Relaxed structures from a DFT study of the reaction NH3(g) → NH2* + H* (dissociative adsorption) at two neighbouring top atoms (bare Si and bare Si) on otherwise H-covered Si(111)

They can include metastable forms and reference structures, such as a clean host or a free molecule. Learned potentials proposed many of the starting structures, and made any amorphous part.

A slab (H19NSi72), relaxed in r2SCAN+rVV10 with the first 27 atoms held:
92
Lattice="11.5311 0 0 -5.7655 9.9862 0 0 0 27.5" pbc="T T F"
H 0 0 6
H 3.844 0 6
H 7.687 0 6
H -1.922 3.329 6
H 1.922 3.329 6
H 5.765 3.329 6
H -3.844 6.657 6
H 0 6.657 6
H 3.844 6.657 6
Si 0 0 7.49
Si 3.844 0 7.49
Si 7.687 0 7.49
Si -1.922 3.329 7.49
Si 1.922 3.329 7.49
Si 5.765 3.329 7.49
Si -3.844 6.657 7.49
Si 0 6.657 7.49
Si 3.844 6.657 7.49
Si 0 2.219 8.275
Si 3.844 2.219 8.275
Si 7.687 2.219 8.275
Si -1.922 5.548 8.275
Si 1.922 5.548 8.275
Si 5.766 5.548 8.275
Si -3.844 8.877 8.275
Si 0 8.877 8.275
Si 3.844 8.877 8.275
Si 0.001 2.219 10.624
Si 3.845 2.22 10.626
Si 7.687 2.219 10.625
Si -1.923 5.549 10.622
Si 1.924 5.549 10.623
Si 5.768 5.553 10.622
Si -3.846 8.872 10.625
Si 0.001 8.874 10.627
Si 3.843 8.874 10.626
Si 1.923 1.104 11.403
Si 5.767 1.109 11.411
Si 9.61 1.107 11.407
Si -0.001 4.44 11.401
Si 3.851 4.443 11.405
Si 7.686 4.439 11.409
Si -1.922 7.765 11.413
Si 1.924 7.765 11.418
Si 5.762 7.767 11.423
Si 0.009 4.451 13.749
Si 1.928 1.108 13.754
Si 5.769 1.109 13.765
Si 9.605 1.105 13.761
Si 7.68 4.443 13.764
Si 3.856 4.454 13.754
Si -1.914 7.756 13.766
Si 1.924 7.753 13.772
Si 5.749 7.755 13.784
Si 0.004 0.001 14.539
Si -1.916 3.333 14.517
Si 1.935 3.334 14.504
Si -1.92 9.978 14.536
Si 1.921 9.976 14.55
Si 5.764 3.327 14.558
Si -3.844 6.662 14.554
Si 0.004 6.655 14.577
Si 3.832 6.651 14.61
Si 1.968 3.467 16.838
Si 5.763 3.336 16.918
Si 9.586 3.355 16.871
Si 0.098 6.597 16.931
Si 7.674 6.644 16.909
Si -1.905 9.98 16.884
Si 1.918 9.968 16.903
Si 5.756 9.953 16.901
Si 3.736 6.579 16.98
Si 0.05 2.257 17.427
Si 3.814 2.222 17.622
Si -1.893 5.576 17.646
Si -3.825 8.874 17.649
Si 7.689 2.203 17.652
Si 5.738 5.558 17.681
Si 0.001 8.837 17.655
Si 3.826 8.836 17.669
Si 1.889 5.51 18.039
H 3.772 2.219 19.125
H -1.912 5.515 19.147
H 7.729 2.215 19.153
H 5.788 5.532 19.177
H -3.833 8.899 19.151
H -0.004 8.878 19.152
H 3.84 8.909 19.168
N 0.174 2.451 19.357
H 0.457 3.424 19.542
H 0.902 1.849 19.74
H -0.697 2.258 19.847
